Relaxed point defects in Dy5Si2BO13 (P21/m)

Each is one defect in a periodic cell, named by the atoms that it adds and removes. Nearby atoms may have rearranged, and its site needn't be the most stable one. Unless it was free, the lattice is the bulk crystal's, which may come from another functional.

Si in place of one Dy atom (B6Dy29O78Si13, charge +2, atomic moments summing to 0.8 μB), loosely relaxed in r2SCAN:
126
Lattice="-9.1554 -6.7213 -0.0571 4.5052 -6.7213 -7.9761 4.6501 -6.7213 8.0333" pbc="T T T"
Dy 2.33 -8.358 -7.893
O -2.613 -13.064 -6.028
O -2.627 -10.494 -6.027
O 3.771 -7.535 -5.655
Dy -0.193 -10.072 -5.47
O 1.45 -8.544 -5.486
O 3.541 -10.248 -5.335
Si -2.737 -11.781 -5.027
O 1.551 -11.773 -4.918
Si 2.96 -8.738 -4.906
O 1.505 -5.082 -4.64
O -1.32 -11.757 -4.217
O -0.793 -15.178 -4.077
O -4.052 -11.831 -4.096
O -0.787 -8.341 -4.029
O -3.462 -8.468 -3.796
O 5.682 -8.471 -3.787
Si 1.552 -11.762 -3.251
O 3.048 -8.52 -3.293
Si -2.037 -15.163 -3.064
Si -2.034 -8.377 -3.023
Si 1.486 -5.068 -3.016
O 0.677 -13.061 -2.825
O 0.679 -10.458 -2.848
O 2.984 -11.761 -2.504
Dy -4.607 -6.722 -2.518
Dy 4.611 -13.416 -2.371
Dy -4.597 -10.087 -2.434
Dy 4.608 -10.124 -2.401
Dy 4.579 -6.76 -2.392
O 0.655 -6.32 -2.406
O 2.987 -5.063 -2.383
O 0.658 -3.808 -2.412
O -2.094 -13.848 -2.095
O -2.154 -7.066 -2.06
O -2.07 -16.414 -2.015
O -1.985 -9.644 -1.99
Dy 1.182 -15.09 -1.865
Dy -7.995 -8.397 -1.933
Dy 1.184 -8.44 -1.879
Dy -1.166 -11.779 -1.841
Dy 7.975 -11.761 -1.798
Dy -1.272 -5.027 -1.769
O -3.624 -11.769 -1.256
O -3.717 -5.032 -1.203
O 5.436 -11.773 -1.066
O -4.274 -8.366 -0.982
O 4.891 -15.121 -0.872
O 4.885 -8.434 -0.921
O -6.369 -7.199 -0.773
O 2.824 -16.315 -0.743
O 2.826 -13.892 -0.7
O -6.304 -9.63 -0.743
O 2.791 -9.61 -0.665
O 2.853 -7.194 -0.704
B -5.586 -8.39 -0.285
B 3.555 -15.115 -0.21
B 3.583 -8.408 -0.211
O -0.007 -15.041 -0.062
O 0.028 -8.182 -0.07
O 0.015 -1.951 -0.064
O 0.004 -18.598 0.007
Dy -2.199 -15.145 0.049
Dy 2.293 -11.766 -0.012
O 0.082 -11.665 -0.046
Dy 2.306 -5.046 0.034
Dy -2.169 -8.422 0.058
B -3.485 -11.765 0.199
B -3.561 -5.036 0.222
B 5.613 -11.769 0.359
O -0.358 -5.038 0.554
O -2.727 -12.947 0.706
O -2.78 -10.527 0.696
O 6.374 -10.578 0.844
O -2.684 -6.162 0.752
O -2.675 -3.915 0.754
O 6.33 -13.002 0.855
O -4.822 -11.777 0.877
O -4.833 -5.035 0.945
O 4.302 -11.755 1.072
O 3.657 -15.134 1.244
O -5.444 -8.376 1.162
O 3.756 -8.394 1.236
Dy -7.889 -8.451 1.66
Dy 1.304 -8.378 1.713
Dy 1.177 -15.095 1.77
Dy -1.085 -11.674 1.811
Si -1.656 -5.043 1.792
Dy 8.008 -11.836 1.914
O 2.085 -10.458 2.049
O 2.091 -3.777 2.04
O 2.062 -13.02 2.069
O 2.109 -6.318 2.051
O -0.695 -9.287 2.347
Dy -4.495 -13.427 2.448
Dy -4.509 -10.064 2.392
O -0.679 -16.389 2.487
O -2.962 -15.107 2.481
Dy 4.596 -13.462 2.493
Dy 4.623 -10.074 2.51
O -3.022 -8.268 2.468
Dy -4.675 -6.732 2.5
O -0.952 -6.557 2.612
O -0.665 -13.782 2.661
Si -1.467 -15.12 3.116
Si 2.011 -11.73 3.069
Si -1.517 -8.068 3.061
Si 2.066 -5.043 3.075
O -2.914 -11.653 3.205
O -5.587 -11.743 3.679
O 3.426 -11.753 3.883
O 0.705 -11.674 4.015
O 3.932 -8.425 4.02
O 1.217 -8.31 4.192
O 1.032 -5.055 4.286
O -1.481 -15.198 4.742
O -1.444 -8.255 4.677
Si -2.976 -11.729 4.826
Si 2.643 -8.401 4.983
O -3.793 -13.056 5.271
O -3.8 -10.464 5.416
O -1.507 -11.747 5.524
Dy 0.06 -10.035 5.576
O 2.499 -9.713 5.951
O 2.654 -7.157 6.052
Dy -2.28 -11.75 7.909

Si in place of one B atom (B5Dy30O78Si13, charge +1), loosely relaxed in r2SCAN:
126
Lattice="-9.1554 -6.7213 -0.0571 4.5052 -6.7213 -7.9761 4.6501 -6.7213 8.0333" pbc="T T T"
Dy 2.277 -8.34 -7.942
O -2.608 -13.045 -5.962
O -2.608 -10.475 -5.974
O 1.521 -8.406 -5.452
Dy -0.089 -10.04 -5.387
O 3.82 -7.111 -5.376
O 3.847 -9.705 -5.269
Si -2.671 -11.755 -4.968
O 1.516 -11.771 -4.801
Si 3.012 -8.393 -4.808
O 1.529 -5.041 -4.756
O -1.239 -11.755 -4.183
O -0.798 -15.166 -4.044
O -3.92 -11.747 -3.962
O -0.796 -8.367 -4.048
O -3.468 -15.111 -3.786
O -3.46 -8.416 -3.789
Si 1.491 -11.765 -3.171
O 2.998 -8.362 -3.186
Si 1.523 -5.039 -3.136
Si -2.035 -15.139 -3.021
Si -2.026 -8.383 -3.019
O 0.656 -13.076 -2.7
O 0.665 -10.448 -2.705
Dy -4.663 -6.747 -2.618
O 0.698 -6.333 -2.608
O 0.695 -3.745 -2.617
Dy -4.596 -13.439 -2.462
O 2.958 -11.771 -2.481
Dy 4.559 -13.446 -2.4
Dy -4.584 -10.083 -2.426
Dy 4.541 -10.076 -2.429
O 2.988 -5.032 -2.441
O -2.092 -16.421 -2.022
O -2.056 -13.851 -2.023
O -2.06 -9.677 -2.02
O -2.047 -7.102 -2.021
Dy -8.009 -8.404 -1.855
Dy 1.136 -15.123 -1.793
Dy -1.199 -11.773 -1.786
Dy 1.145 -8.399 -1.8
Dy -1.107 -5.037 -1.847
Dy 7.952 -11.759 -1.744
O -3.752 -5.045 -1.345
O -3.687 -11.773 -1.202
O 5.419 -11.76 -1.159
O 4.857 -15.173 -0.955
O -4.294 -8.341 -1.006
O 4.853 -8.403 -0.935
O -6.361 -7.163 -0.761
O 2.788 -16.353 -0.688
O 2.82 -13.925 -0.684
O -6.325 -9.595 -0.725
O 2.804 -9.619 -0.706
O 2.797 -7.191 -0.686
B -5.592 -8.357 -0.272
B 3.562 -15.157 -0.217
B 3.549 -8.403 -0.218
O 0.016 -18.498 0.004
Dy 2.186 -18.479 -0.031
Dy -2.253 -15.139 0.047
O -0.042 -15.078 0.02
O 0.048 -11.762 0
Dy 2.263 -11.766 -0.03
Dy -2.224 -8.45 0.036
O -0.027 -8.436 0.025
O 0.043 -5.037 0.027
Dy 2.255 -5.04 -0.028
O -0.032 -1.686 0.015
B -3.531 -11.779 0.243
Si -3.532 -5.041 0.236
B 5.599 -11.752 0.286
O -2.781 -12.981 0.726
O -2.793 -10.556 0.714
O -2.693 -6.326 0.744
O -2.698 -3.75 0.744
O 6.347 -12.967 0.759
O 6.35 -10.551 0.765
O -4.845 -11.776 0.945
O 4.301 -11.757 1.008
O -4.929 -5.043 1.053
O 3.749 -15.161 1.23
O 3.721 -8.403 1.225
O -5.409 -8.349 1.176
Dy 1.194 -15.125 1.812
Dy -1.126 -11.767 1.842
Dy -7.972 -8.392 1.764
Dy 1.209 -8.404 1.818
Dy 8.013 -11.756 1.888
Dy -1 -5.043 1.915
O 2.088 -13.055 2.039
O 2.082 -10.481 2.035
O 2.066 -6.315 2.044
O 2.077 -3.753 2.051
Dy -4.567 -10.083 2.407
O -2.972 -15.114 2.481
Dy 4.603 -13.442 2.472
Dy 4.603 -10.073 2.487
O -2.984 -8.405 2.51
Dy 4.602 -6.73 2.502
O -0.674 -16.391 2.558
O -0.654 -7.121 2.649
Dy -4.605 -6.76 2.597
O -0.677 -9.718 2.702
O -0.676 -13.791 2.756
Si 2.032 -11.765 3.037
Si 2.026 -5.038 3.058
Si -1.497 -15.136 3.153
O -3.021 -11.734 3.207
Si -1.5 -8.399 3.164
O 3.473 -11.763 3.796
O 3.457 -5.04 3.822
O 0.774 -11.762 4.025
O 3.868 -8.404 3.965
O 0.753 -5.048 4.04
O 1.198 -8.401 4.237
O -1.518 -15.201 4.775
Si -3.035 -11.756 4.829
O -1.52 -8.379 4.788
Si 2.64 -8.411 4.997
O -3.832 -13.073 5.337
O -3.84 -10.472 5.402
Dy 0.007 -10.063 5.433
O -1.54 -11.76 5.464
O 2.609 -9.693 6.001
O 2.578 -7.121 6.001

B in place of one O atom (B7Dy30O77Si12, charge +1, atomic moments summing to 1.4 μB), loosely relaxed in r2SCAN:
126
Lattice="-9.1554 -6.7213 -0.0571 4.5052 -6.7213 -7.9761 4.6501 -6.7213 8.0333" pbc="T T T"
Dy 2.291 -8.411 -7.926
O -2.672 -12.984 -6.003
O -2.535 -10.415 -5.994
Dy -0.058 -10.058 -5.661
O 3.823 -9.592 -5.578
O 1.527 -8.355 -5.546
O 3.798 -7.016 -5.113
Si -2.639 -11.703 -5.001
Si 2.995 -8.409 -4.85
O 1.543 -11.426 -4.715
O 1.545 -4.853 -4.743
O -0.882 -15.189 -4.152
O -1.201 -11.744 -4.228
O -3.873 -11.666 -3.969
O -0.715 -8.54 -3.989
O -3.43 -8.456 -3.821
O 5.637 -8.534 -3.75
O -6.166 -8.62 -3.303
O 2.94 -8.605 -3.238
Si -2.063 -15.194 -3.079
O 0.797 -13.267 -3.129
Si 1.504 -11.802 -3.138
Si 1.503 -5.035 -3.13
Si -2.005 -8.461 -3.028
O 0.696 -6.424 -2.854
Dy 4.501 -6.76 -2.554
Dy -4.632 -6.735 -2.569
Dy 4.609 -13.475 -2.458
O 2.982 -11.841 -2.46
O 2.979 -5.081 -2.451
Dy -4.595 -10.108 -2.38
Dy 4.531 -10.126 -2.382
O 0.7 -3.843 -2.39
O 0.647 -10.74 -2.246
O -2.141 -13.862 -2.146
O -2.014 -7.157 -2.054
O -2.047 -16.404 -1.985
O -2.124 -9.722 -2.002
Dy 1.227 -15.084 -1.877
Dy -1.344 -11.818 -1.912
Dy -8.007 -8.409 -1.886
Dy 1.103 -8.482 -1.844
Dy -1.212 -5.054 -1.786
Dy 7.967 -11.777 -1.719
O -3.727 -11.866 -1.227
O -3.72 -5.129 -1.208
O 5.419 -11.798 -1.148
O -4.291 -8.367 -1.006
O 4.816 -8.363 -0.965
O 4.891 -15.14 -0.92
O 2.879 -13.902 -0.756
O -6.348 -7.173 -0.824
O 2.796 -16.306 -0.657
O -6.342 -9.592 -0.73
O 2.82 -9.646 -0.703
O 2.706 -7.231 -0.729
B -5.599 -8.356 -0.289
B 3.586 -15.099 -0.214
B 3.506 -8.394 -0.246
B 0.054 -13.116 -0.053
Dy 2.208 -5.031 -0.056
O 0.051 -18.329 0.007
Dy -2.357 -15.108 0.02
O -0.051 -14.562 0.012
Dy 2.37 -11.801 -0.04
O -0.053 -8.535 -0.015
O 0.009 -5.168 0.019
O -0.005 -1.539 -0.007
Dy -2.261 -8.413 0.051
B -3.587 -11.821 0.221
B -3.555 -5.094 0.237
B 5.635 -11.783 0.295
O -2.777 -10.618 0.648
O 6.47 -12.928 0.748
O 6.313 -10.515 0.741
O -2.81 -3.856 0.661
O -2.919 -13.034 0.781
O -2.801 -6.275 0.779
O -4.897 -11.747 0.915
O 4.341 -11.831 1.039
O -4.861 -5.084 0.954
O 3.729 -15.046 1.229
O 3.688 -8.389 1.204
O -5.438 -8.331 1.154
Dy -7.939 -8.381 1.744
Dy -1.112 -18.437 1.827
Dy 1.183 -8.414 1.78
Dy -1.148 -5.022 1.841
Dy 1.282 -15.052 1.88
Dy -1.229 -11.778 1.883
O 1.989 -10.563 1.946
O 2.043 -3.764 2.001
O 2.07 -6.337 2.066
O -0.651 -16.255 2.332
O 2.262 -13.118 2.284
Dy -4.617 -10.066 2.384
Dy 4.622 -10.05 2.431
O -2.975 -15.08 2.461
O -2.972 -8.462 2.489
Dy -4.499 -6.723 2.517
Dy 4.547 -6.709 2.493
Dy 4.623 -13.42 2.643
O -0.671 -9.728 2.564
O -0.688 -7.122 2.651
O -0.7 -13.709 2.911
Si 1.99 -5.026 3.037
Si -1.492 -15.114 3.124
Si 2.062 -11.723 3.095
Si -1.481 -8.449 3.139
O -3.045 -11.723 3.215
O 3.503 -11.556 3.84
O 3.423 -4.999 3.814
O 3.938 -8.432 4.009
O 0.722 -5.012 4.026
O 0.843 -11.72 4.13
O 1.236 -8.477 4.205
Si -3.028 -11.719 4.843
O -1.457 -8.493 4.766
Si 2.664 -8.431 4.99
O -3.829 -13.024 5.375
O -3.828 -10.415 5.377
O -1.529 -11.73 5.472
Dy 0.106 -10.115 5.604
O 2.612 -9.681 6.041
O 2.565 -7.115 5.952
Dy -2.251 -11.762 7.932

B in place of one O atom (B7Dy30O77Si12, charge +3), loosely relaxed in r2SCAN:
126
Lattice="-9.1554 -6.7213 -0.0571 4.5052 -6.7213 -7.9761 4.6501 -6.7213 8.0333" pbc="T T T"
O -2.601 -13.019 -5.979
O -2.568 -10.436 -5.986
Dy -0.079 -10.058 -5.699
O 3.864 -9.653 -5.556
O 1.575 -8.44 -5.588
Dy 0.143 -6.726 -5.379
O 3.795 -7.034 -5.133
Si -2.603 -11.722 -4.997
Si 3.038 -8.452 -4.875
O 1.45 -11.514 -4.571
O -1.148 -11.727 -4.246
O -0.844 -15.153 -4.12
O -3.743 -11.742 -3.867
O -0.572 -8.579 -3.946
O 5.63 -8.536 -3.804
O -3.263 -8.139 -3.798
O 2.933 -8.609 -3.254
Si 1.533 -4.945 -3.181
Si -2.083 -15.233 -3.112
Si 1.414 -11.756 -2.972
Si -1.88 -8.449 -2.996
O 0.758 -6.346 -2.918
O 0.559 -13.056 -2.559
Dy 4.498 -6.758 -2.556
Dy -4.723 -6.702 -2.61
O 0.621 -3.772 -2.552
Dy -4.58 -10.067 -2.464
O 2.987 -5.01 -2.482
Dy 4.555 -13.466 -2.404
O 2.917 -11.779 -2.384
Dy 4.552 -10.123 -2.366
O -2.122 -16.475 -2.056
O -2.206 -13.935 -2.136
O -2.211 -9.792 -2.118
Dy -1.538 -11.914 -1.987
O 0.613 -10.534 -2.035
Dy 1.178 -8.242 -1.953
Dy -8.024 -8.387 -1.877
Dy 1.151 -15.13 -1.803
Dy 7.975 -11.791 -1.753
O -1.582 -7.346 -1.822
Dy -1.192 -5.096 -1.824
O -3.785 -11.826 -1.223
O -3.651 -5.191 -1.248
O 5.33 -11.825 -1.089
O -4.278 -8.332 -1.041
O 4.815 -8.333 -0.982
O 4.857 -15.111 -0.849
O -6.37 -7.184 -0.791
O 2.815 -13.886 -0.73
O -6.315 -9.606 -0.745
O 2.861 -9.631 -0.673
O 2.693 -7.209 -0.716
O 2.792 -16.292 -0.613
B 0.141 -10.438 -0.584
B -5.597 -8.365 -0.307
B 3.536 -15.059 -0.163
O 0.059 -9.144 -0.156
B 3.543 -8.385 -0.23
O 0.047 -18.44 -0.022
Dy -2.293 -15.144 -0.007
O -0.077 -14.957 -0.002
Dy 2.524 -11.787 0.005
O 0.042 -5.23 -0.01
Dy 2.28 -5.033 -0.008
Dy -2.205 -1.705 0.035
O -0.01 -1.606 0
Dy -2.355 -8.434 0.058
B -3.543 -11.797 0.217
B -3.547 -5.124 0.208
B 5.638 -11.803 0.332
O -2.648 -12.938 0.61
O 6.339 -10.552 0.729
O -2.851 -10.545 0.671
O -2.8 -3.894 0.659
O 6.433 -12.972 0.792
O -2.837 -6.304 0.796
O -4.866 -5.079 0.897
O -4.817 -11.856 0.972
O 4.349 -11.845 1.127
O -5.398 -8.368 1.136
O 3.745 -8.343 1.209
O 3.636 -14.951 1.305
Dy -7.913 -8.41 1.723
Dy -1.106 -18.457 1.794
Dy 1.17 -15.045 1.809
O 1.557 -12.775 1.817
Dy -1.12 -11.799 1.819
Dy -1.161 -5.052 1.818
Dy 1.257 -8.401 1.89
O 2.083 -3.784 2.019
O 2.082 -6.348 2.079
O 2.22 -10.373 2.158
Dy -4.575 -10.098 2.419
O -0.677 -7.19 2.447
Dy -4.562 -6.73 2.437
O -2.968 -15.121 2.453
Dy 4.58 -10.057 2.477
O -0.665 -9.732 2.538
O -2.992 -8.436 2.503
O -0.606 -16.376 2.608
Dy 4.593 -6.727 2.58
O -0.724 -13.772 2.825
Si 1.918 -11.729 3.03
Si -1.481 -8.449 3.102
Si 1.995 -5.047 3.061
Si -1.51 -15.147 3.159
O -2.938 -11.718 3.188
O 6.203 -11.547 3.24
O 3.333 -12.032 3.776
O 3.434 -5.031 3.827
O 3.873 -8.432 3.993
O 0.715 -5.055 4.043
O 0.714 -11.66 4.089
O 1.184 -8.409 4.224
O -1.475 -8.4 4.731
O -1.522 -15.237 4.78
Si -3.012 -11.719 4.816
Si 2.622 -8.425 4.997
O -3.816 -13.062 5.258
O -3.857 -10.441 5.335
O -1.559 -11.701 5.549
Dy 0.085 -10.091 5.648
O 2.547 -9.717 5.994
O 2.569 -7.137 5.997
Dy -2.274 -11.758 7.936

B in place of one O atom (B7Dy30O77Si12, charge +5), loosely relaxed in r2SCAN:
126
Lattice="-9.1554 -6.7213 -0.0571 4.5052 -6.7213 -7.9761 4.6501 -6.7213 8.0333" pbc="T T T"
Dy 2.232 -8.402 -7.953
O -2.554 -13.043 -5.956
O -2.532 -10.477 -5.946
Dy -0.023 -10.103 -5.621
O 1.549 -8.422 -5.576
O 3.821 -9.761 -5.22
O 3.807 -7.098 -5.222
Si -2.589 -11.762 -4.951
Si 2.978 -8.436 -4.82
O 1.44 -11.68 -4.545
O -1.148 -11.755 -4.178
O -0.835 -15.004 -4.014
O -0.582 -8.51 -3.953
O -3.762 -11.79 -3.849
O 5.612 -8.403 -3.77
O -3.332 -8.16 -3.764
Si 1.548 -4.82 -3.252
O 2.801 -8.434 -3.184
Si -2.112 -15.136 -3.058
Si -1.916 -8.417 -3.029
O 0.546 -6.085 -3.036
Si 1.407 -11.825 -2.933
O 0.671 -3.548 -2.798
Dy 4.507 -10.14 -2.597
Dy -4.601 -10.054 -2.507
Dy 4.487 -6.755 -2.486
Dy -4.671 -6.726 -2.455
Dy 4.547 -13.482 -2.388
O 2.913 -11.782 -2.378
O 2.92 -5.039 -2.44
O 0.498 -12.996 -2.306
O -2.219 -9.753 -2.154
O -2.195 -16.475 -2.14
O -2.265 -13.908 -1.999
O 0.604 -10.584 -1.962
Dy 0.976 -7.854 -2.05
Dy -1.568 -11.822 -1.913
O -1.552 -7.306 -1.86
Dy 1.138 -15.123 -1.801
Dy -8 -8.323 -1.804
Dy -1.227 -4.931 -1.849
Dy -1.181 -18.445 -1.731
O -3.603 -5.085 -1.279
O -3.836 -11.834 -1.206
O 4.857 -15.226 -1
O 5.044 -11.76 -1.012
O 4.637 -8.541 -0.956
O -4.247 -8.423 -0.931
B 1.047 -9.907 -0.805
O -6.332 -9.606 -0.774
O 2.791 -16.373 -0.734
O 2.839 -13.987 -0.692
O 2.392 -9.749 -0.659
O -6.302 -7.19 -0.733
O 2.682 -7.203 -0.668
B 3.586 -15.211 -0.243
O 0.166 -9.082 -0.165
B -5.593 -8.423 -0.239
B 3.487 -8.307 -0.166
O 0.107 -5.174 -0.109
O 0.123 -18.471 -0.008
Dy -2.267 -15.189 -0.002
O -0.074 -15.093 -0.005
Dy 2.793 -11.943 0.023
Dy -2.252 -8.476 0.035
Dy 2.335 -4.952 0.039
O -0.057 -1.682 0.059
B -3.463 -11.819 0.21
B -3.495 -5.083 0.196
B 5.666 -11.737 0.331
O -2.331 -10.8 0.392
O 6.623 -10.664 0.499
O -2.867 -13.084 0.707
O -2.81 -6.298 0.731
O -2.71 -3.893 0.677
O 6.299 -13.007 0.764
O -4.81 -5.042 0.887
O -4.695 -11.577 1.015
O 3.801 -15.161 1.193
O 3.597 -8.497 1.234
O -5.498 -8.448 1.209
O 4.463 -11.583 1.256
O 1.498 -10.835 1.728
Dy -1.045 -18.498 1.793
Dy 1.23 -15.156 1.787
Dy -7.972 -8.398 1.783
Dy -1.117 -5.092 1.763
Dy 1.254 -8.496 1.912
Dy -1.168 -11.796 2.038
O 2.098 -6.369 2.005
O 2.308 -13.175 2.089
O -0.723 -7.394 2.136
O 2.034 -3.799 2.101
O -2.921 -15.15 2.433
Dy -4.548 -13.405 2.378
O -3.034 -8.546 2.38
Dy -4.581 -6.741 2.354
O -0.622 -13.877 2.538
Dy 4.679 -13.434 2.535
O -0.566 -16.46 2.749
Dy -4.707 -10.067 2.676
Dy 4.663 -9.98 2.763
Si 1.9 -11.85 2.969
O -0.766 -9.834 2.998
Si -1.443 -15.144 3.129
Si -1.569 -8.433 3.088
Si 1.982 -5.129 3.063
O -2.994 -11.838 3.221
O 6.285 -11.535 3.177
O 3.253 -11.453 3.773
O 3.822 -8.24 3.946
O 3.402 -5.106 3.852
O 0.671 -11.909 4.005
O 0.668 -5.188 3.994
O 1.187 -8.413 4.193
O -1.624 -8.035 4.65
O -1.497 -15.068 4.754
Si -3.037 -11.752 4.854
Si 2.615 -8.297 4.999
O -3.871 -10.396 5.186
O -3.859 -13.005 5.445
O -1.561 -11.748 5.523
Dy 0.031 -10.124 5.451
O 2.647 -9.576 6.002
O 2.465 -7.013 5.994
Dy -2.222 -11.779 7.95

B in place of one O atom (B7Dy30O77Si12, charge -1), loosely relaxed in r2SCAN:
126
Lattice="-9.1554 -6.7213 -0.0571 4.5052 -6.7213 -7.9761 4.6501 -6.7213 8.0333" pbc="T T T"
Dy 2.318 -8.42 -7.898
O -2.666 -12.969 -6.009
O -2.546 -10.39 -6.015
Dy -0.075 -10.044 -5.652
O 3.813 -9.561 -5.643
O 1.53 -8.355 -5.537
O 3.779 -6.999 -5.082
Si -2.629 -11.676 -5.015
Si 2.999 -8.413 -4.85
O 1.586 -11.327 -4.713
O -1.182 -11.726 -4.262
O -0.952 -15.182 -4.21
O -3.86 -11.663 -3.977
O -0.687 -8.556 -3.953
O 5.583 -8.569 -3.777
O -3.428 -8.445 -3.786
O 0.853 -13.282 -3.3
O -6.19 -8.609 -3.26
Si 1.517 -11.804 -3.162
O 2.934 -8.639 -3.245
Si -2.112 -15.207 -3.118
Si 1.504 -5.021 -3.13
Si -1.996 -8.472 -3.013
O 0.711 -6.42 -2.873
Dy 4.499 -6.759 -2.569
Dy -4.643 -6.733 -2.57
O 2.981 -11.86 -2.455
O 2.992 -5.072 -2.477
Dy 4.632 -13.484 -2.444
Dy -4.571 -10.108 -2.399
O 0.649 -10.763 -2.255
Dy 4.516 -10.14 -2.325
O 0.726 -3.858 -2.323
O -2.213 -13.854 -2.219
O -2.102 -16.403 -2.021
O -2.116 -9.738 -1.987
O -1.981 -7.169 -2.031
Dy -1.294 -11.887 -1.868
Dy 1.085 -8.503 -1.858
Dy -8.018 -8.387 -1.884
Dy 1.236 -14.914 -1.783
Dy -1.214 -5.055 -1.78
Dy 7.97 -11.738 -1.707
O -3.762 -11.873 -1.215
O 5.468 -11.813 -1.154
O -3.709 -5.13 -1.207
O -4.293 -8.363 -1.009
O 4.788 -8.354 -0.968
O 4.972 -15.179 -0.932
O 3.026 -13.898 -0.784
O -6.347 -7.156 -0.82
O 2.867 -16.303 -0.663
O -6.35 -9.579 -0.733
O 2.78 -9.631 -0.7
O 2.682 -7.213 -0.747
B -5.603 -8.352 -0.298
B 3.474 -8.383 -0.257
B 3.666 -15.111 -0.22
B 0.106 -13.236 -0.079
Dy 2.183 -5.012 -0.081
O 0.052 -18.367 0.019
Dy 2.246 -18.434 -0.047
Dy -2.311 -15.022 -0.002
O -0.112 -14.879 0.017
Dy 2.244 -11.921 -0.032
O -0.056 -8.55 -0.02
O -0.009 -5.182 0.026
O 0.015 -1.513 0.001
Dy -2.258 -8.434 0.054
B -3.64 -11.807 0.232
B -3.551 -5.09 0.238
B 5.643 -11.788 0.297
O -2.826 -10.613 0.654
O 6.33 -10.512 0.737
O -2.791 -3.865 0.655
O -3.019 -13.027 0.824
O 6.472 -12.935 0.775
O -2.809 -6.279 0.791
O -4.953 -11.716 0.92
O -4.858 -5.069 0.945
O 4.344 -11.834 1.018
O -5.444 -8.336 1.144
O 3.794 -15.033 1.217
O 3.652 -8.366 1.201
Dy -7.922 -8.368 1.743
Dy -1.103 -18.415 1.834
Dy 1.197 -14.933 1.826
Dy -1.218 -11.848 1.81
Dy 1.18 -8.443 1.771
Dy -1.145 -5.028 1.854
O 2.004 -10.582 1.965
O 2.002 -3.767 1.984
O 2.045 -6.342 2.069
O 2.368 -13.149 2.419
Dy -4.611 -10.067 2.402
Dy 4.61 -10.046 2.368
O -0.652 -16.287 2.451
O -2.976 -15.076 2.462
O -2.973 -8.477 2.477
Dy -4.514 -6.721 2.492
Dy 4.523 -6.695 2.505
Dy 4.645 -13.409 2.64
O -0.675 -9.76 2.557
O -0.688 -7.155 2.613
O -0.723 -13.718 2.966
Si 1.959 -5.022 3.026
Si 2.104 -11.718 3.131
Si -1.482 -8.474 3.136
Si -1.515 -15.128 3.166
O -3.068 -11.709 3.219
O 6.19 -11.533 3.295
O 3.385 -4.985 3.814
O 3.539 -11.478 3.871
O 3.971 -8.431 4.017
O 0.678 -5.008 4.002
O 0.889 -11.73 4.172
O 1.269 -8.492 4.207
Si -3.045 -11.677 4.845
O -1.434 -8.491 4.758
Si 2.693 -8.432 4.997
O -3.834 -12.996 5.38
O -3.844 -10.379 5.394
O -1.539 -11.717 5.469
Dy 0.091 -10.113 5.588
O 2.592 -7.103 5.942
O 2.671 -9.667 6.061
